Relaxed structures: Fm-3m GdSb(100) on R32 Ni3Se2(10-11)

8 cells of GdSb(100) on 9 of Ni3Se2(10-11), with [010] along [1-10-1]; the film is strained by +1.5% and +0.3% in the plane and +0.0% along its normal. The learned potential PET-MAD placed the film on the substrate, for up to three pairs of terminations. DFT then relaxed up to 6 Å on each side of the interface, with the rest of the substrate held and the rest of the film rigid, and the same atoms of each slab alone.

The interface (32 Gd, 81 Ni, 32 Sb and 54 Se atoms), relaxed in r2SCAN+rVV10:
199
Lattice="12.5698 0 0 -0.1449 12.569 0 0 0 35.84" pbc="T T F"
Se 0.953 0.864 6.701
Se 5.143 0.864 6.701
Se 9.333 0.864 6.701
Se 0.904 5.054 6.701
Se 5.095 5.054 6.701
Se 9.284 5.054 6.701
Se 0.856 9.243 6.701
Se 5.046 9.243 6.701
Se 9.236 9.243 6.701
Ni 0.007 2.937 7.01
Ni 4.197 2.937 7.01
Ni 8.387 2.937 7.01
Ni -0.041 7.127 7.01
Ni 4.149 7.127 7.01
Ni 8.339 7.127 7.01
Ni -0.089 11.316 7.01
Ni 4.101 11.316 7.01
Ni 8.291 11.316 7.01
Ni 3.053 0.894 7.847
Ni 7.243 0.894 7.847
Ni 11.433 0.894 7.847
Ni 3.005 5.084 7.847
Ni 7.194 5.084 7.847
Ni 11.384 5.084 7.847
Ni 2.956 9.273 7.847
Ni 7.146 9.273 7.847
Ni 11.336 9.273 7.847
Ni 0.927 4.16 8.941
Ni 5.117 4.16 8.941
Ni 9.307 4.16 8.941
Ni 0.879 8.35 8.941
Ni 5.069 8.35 8.941
Ni 9.259 8.35 8.941
Ni 0.831 12.54 8.941
Ni 5.021 12.54 8.941
Ni 9.21 12.54 8.941
Se 2.983 3.002 8.966
Se 7.173 3.002 8.966
Se 11.363 3.002 8.966
Se 2.935 7.192 8.966
Se 7.125 7.192 8.966
Se 11.315 7.192 8.966
Se 2.887 11.381 8.966
Se 7.077 11.381 8.966
Se 11.267 11.381 8.966
Se 1.015 1.037 10.991
Se 5.205 1.037 10.991
Se 9.395 1.037 10.991
Ni 4.098 3.101 11.019
Ni 8.288 3.101 11.019
Ni 12.477 3.101 11.019
Se 0.967 5.226 10.991
Se 5.157 5.226 10.991
Se 9.347 5.226 10.991
Ni 4.049 7.29 11.019
Ni 8.239 7.29 11.019
Ni 12.429 7.29 11.019
Se 0.919 9.416 10.991
Se 5.109 9.416 10.991
Se 9.298 9.416 10.991
Ni 4.001 11.48 11.019
Ni 8.191 11.48 11.019
Ni 12.381 11.48 11.019
Ni 3.093 0.988 12.061
Ni 7.283 0.988 12.061
Ni 11.473 0.988 12.061
Ni 3.045 5.178 12.061
Ni 7.235 5.178 12.061
Ni 11.425 5.178 12.061
Ni 2.996 9.367 12.061
Ni 7.186 9.367 12.061
Ni 11.376 9.367 12.061
Se 3.043 3.062 13.144
Se 7.21 3.076 13.126
Se 11.421 3.08 13.128
Ni 0.961 4.136 13.058
Ni 5.138 4.163 13.107
Ni 9.32 4.164 13.112
Se 2.997 7.269 13.131
Se 11.327 7.261 13.113
Ni 0.892 8.336 13.098
Ni 9.264 8.34 13.098
Ni 5.094 8.359 13.111
Se 2.942 11.447 13.143
Se 11.322 11.44 13.147
Se 7.108 11.45 13.109
Ni 0.858 12.524 13.099
Ni 5.033 12.538 13.103
Ni 9.243 12.537 13.066
Se 7.168 7.26 13.152
Se 9.497 1.129 15.079
Se 0.985 5.294 15.07
Ni 8.26 11.49 15.093
Se 1.108 1.021 15.186
Se 5.279 1.044 15.211
Ni 0.019 3.146 15.162
Ni 4.147 3.126 15.225
Ni 8.315 3.143 15.206
Se 5.208 5.223 15.218
Se 9.319 5.223 15.236
Ni 4.127 7.35 15.199
Ni 8.248 7.336 15.241
Ni 12.407 7.287 15.174
Se 0.944 9.36 15.213
Se 9.319 9.418 15.191
Se 5.127 9.459 15.209
Ni -0.11 11.48 15.217
Ni 4.057 11.527 15.225
Ni 7.418 1.002 16.173
Ni 11.596 1.037 16.218
Ni 3.092 5.244 16.166
Ni 11.395 5.188 16.224
Ni 3.177 1.075 16.325
Ni 2.981 9.393 16.333
Ni 11.429 9.353 16.301
Ni 7.196 9.456 16.271
Ni 7.252 5.23 16.351
Ni 9.44 12.493 17.064
Se 2.829 3.191 17.225
Se 11.186 7.254 17.23
Se 7.185 3.091 17.264
Se 11.611 3.123 17.271
Ni 0.948 4.547 17.304
Se 3.109 7.248 17.269
Se 7.148 7.4 17.33
Se 11.439 11.441 17.315
Se 7.406 11.504 17.289
Se 3.083 11.555 17.324
Ni 5.442 0 17.399
Ni 9.412 3.981 17.443
Ni 9.236 8.481 17.433
Ni 0.942 12.525 17.369
Ni 4.972 3.973 17.479
Ni 0.846 7.741 17.459
Ni 5.056 8.543 17.476
Sb 0.704 6.274 19.626
Gd 0.586 9.568 19.646
Gd 9.945 0.069 19.802
Gd 10.001 6.334 19.826
Sb 3.857 9.449 19.794
Gd 6.925 9.443 19.756
Sb 9.975 9.46 19.796
Sb 0.616 0.14 19.899
Gd 3.703 0.079 19.931
Sb 6.722 0.16 19.903
Gd 0.696 3.177 19.854
Sb 3.944 3.25 19.902
Sb 10.043 3.243 19.908
Gd 3.899 6.345 19.927
Gd 6.992 3.26 20.055
Sb 6.931 6.283 20.1
Sb 10.084 0.064 22.936
Gd 0.631 6.364 22.905
Sb 0.582 9.484 22.853
Gd 3.731 9.483 22.918
Gd 9.997 9.481 22.919
Gd 0.67 0.049 22.958
Gd 6.943 0.04 22.975
Sb 3.799 0.058 23.012
Sb 0.653 3.224 22.956
Gd 3.793 3.214 23.001
Gd 10.072 3.217 22.98
Sb 3.76 6.352 23.007
Sb 10.077 6.354 22.965
Sb 6.867 9.499 22.957
Sb 6.933 3.197 23.078
Gd 6.925 6.378 23.06
Sb 0.686 0.07 26.034
Sb 6.971 0.07 26.034
Sb 3.792 3.212 26.034
Sb 10.077 3.212 26.034
Sb 0.613 6.354 26.034
Sb 6.898 6.354 26.034
Sb 3.72 9.497 26.034
Sb 10.004 9.497 26.034
Gd 3.829 0.067 26.109
Gd 10.114 0.067 26.109
Gd 0.651 3.209 26.109
Gd 6.936 3.209 26.109
Gd 3.757 6.351 26.109
Gd 10.042 6.351 26.109
Gd 0.578 9.494 26.109
Gd 6.863 9.494 26.109
Gd 0.682 0.067 29.012
Gd 6.967 0.067 29.012
Gd 3.789 3.21 29.012
Gd 10.073 3.21 29.012
Gd 0.61 6.352 29.012
Gd 6.895 6.352 29.012
Gd 3.716 9.494 29.012
Gd 10.001 9.494 29.012
Sb 3.827 0.069 29.248
Sb 10.112 0.069 29.248
Sb 0.648 3.211 29.248
Sb 6.933 3.211 29.248
Sb 3.754 6.354 29.248
Sb 10.039 6.354 29.248
Sb 0.576 9.496 29.248
Sb 6.861 9.496 29.248

The strained slab of Fm-3m GdSb(100) alone (32 Gd and 32 Sb atoms), relaxed in r2SCAN+rVV10:
64
Lattice="12.5698 0 0 -0.1449 12.569 0 0 0 23.04" pbc="T T F"
Sb 0.684 0.032 6.771
Sb 6.969 0.032 6.771
Sb 3.79 3.174 6.771
Sb 10.075 3.174 6.771
Sb 0.612 6.316 6.771
Sb 6.897 6.316 6.771
Sb 3.718 9.459 6.771
Sb 10.003 9.459 6.771
Gd 3.827 0.032 6.984
Gd 10.112 0.032 6.984
Gd 0.648 3.174 6.984
Gd 6.933 3.174 6.984
Gd 3.754 6.317 6.984
Gd 10.039 6.316 6.984
Gd 0.576 9.459 6.984
Gd 6.861 9.459 6.984
Gd 0.684 0.031 9.924
Gd 6.969 0.031 9.924
Gd 3.79 3.172 9.924
Gd 10.076 3.172 9.924
Gd 0.611 6.315 9.924
Gd 6.897 6.315 9.924
Gd 3.718 9.457 9.924
Gd 10.003 9.456 9.924
Sb 3.827 0.03 9.999
Sb 10.112 0.03 9.999
Sb 0.648 3.173 9.999
Sb 6.933 3.173 9.999
Sb 3.754 6.315 9.999
Sb 10.039 6.314 9.999
Sb 0.576 9.457 9.999
Sb 6.861 9.457 9.999
Sb 0.683 0.03 13.025
Sb 6.968 0.03 13.025
Sb 3.79 3.172 13.025
Sb 10.075 3.172 13.025
Sb 0.611 6.314 13.025
Sb 6.896 6.314 13.025
Sb 3.717 9.457 13.025
Sb 10.002 9.457 13.025
Gd 3.827 0.027 13.1
Gd 10.112 0.027 13.1
Gd 0.648 3.169 13.1
Gd 6.933 3.169 13.1
Gd 3.754 6.311 13.1
Gd 10.04 6.311 13.1
Gd 0.576 9.454 13.1
Gd 6.861 9.454 13.1
Gd 0.68 0.027 16.003
Gd 6.965 0.027 16.003
Gd 3.786 3.17 16.003
Gd 10.071 3.17 16.003
Gd 0.607 6.312 16.003
Gd 6.892 6.312 16.003
Gd 3.714 9.454 16.003
Gd 9.999 9.454 16.003
Sb 3.824 0.029 16.239
Sb 10.109 0.029 16.239
Sb 0.646 3.171 16.239
Sb 6.931 3.171 16.239
Sb 3.752 6.314 16.239
Sb 10.037 6.314 16.239
Sb 0.573 9.456 16.239
Sb 6.858 9.456 16.239
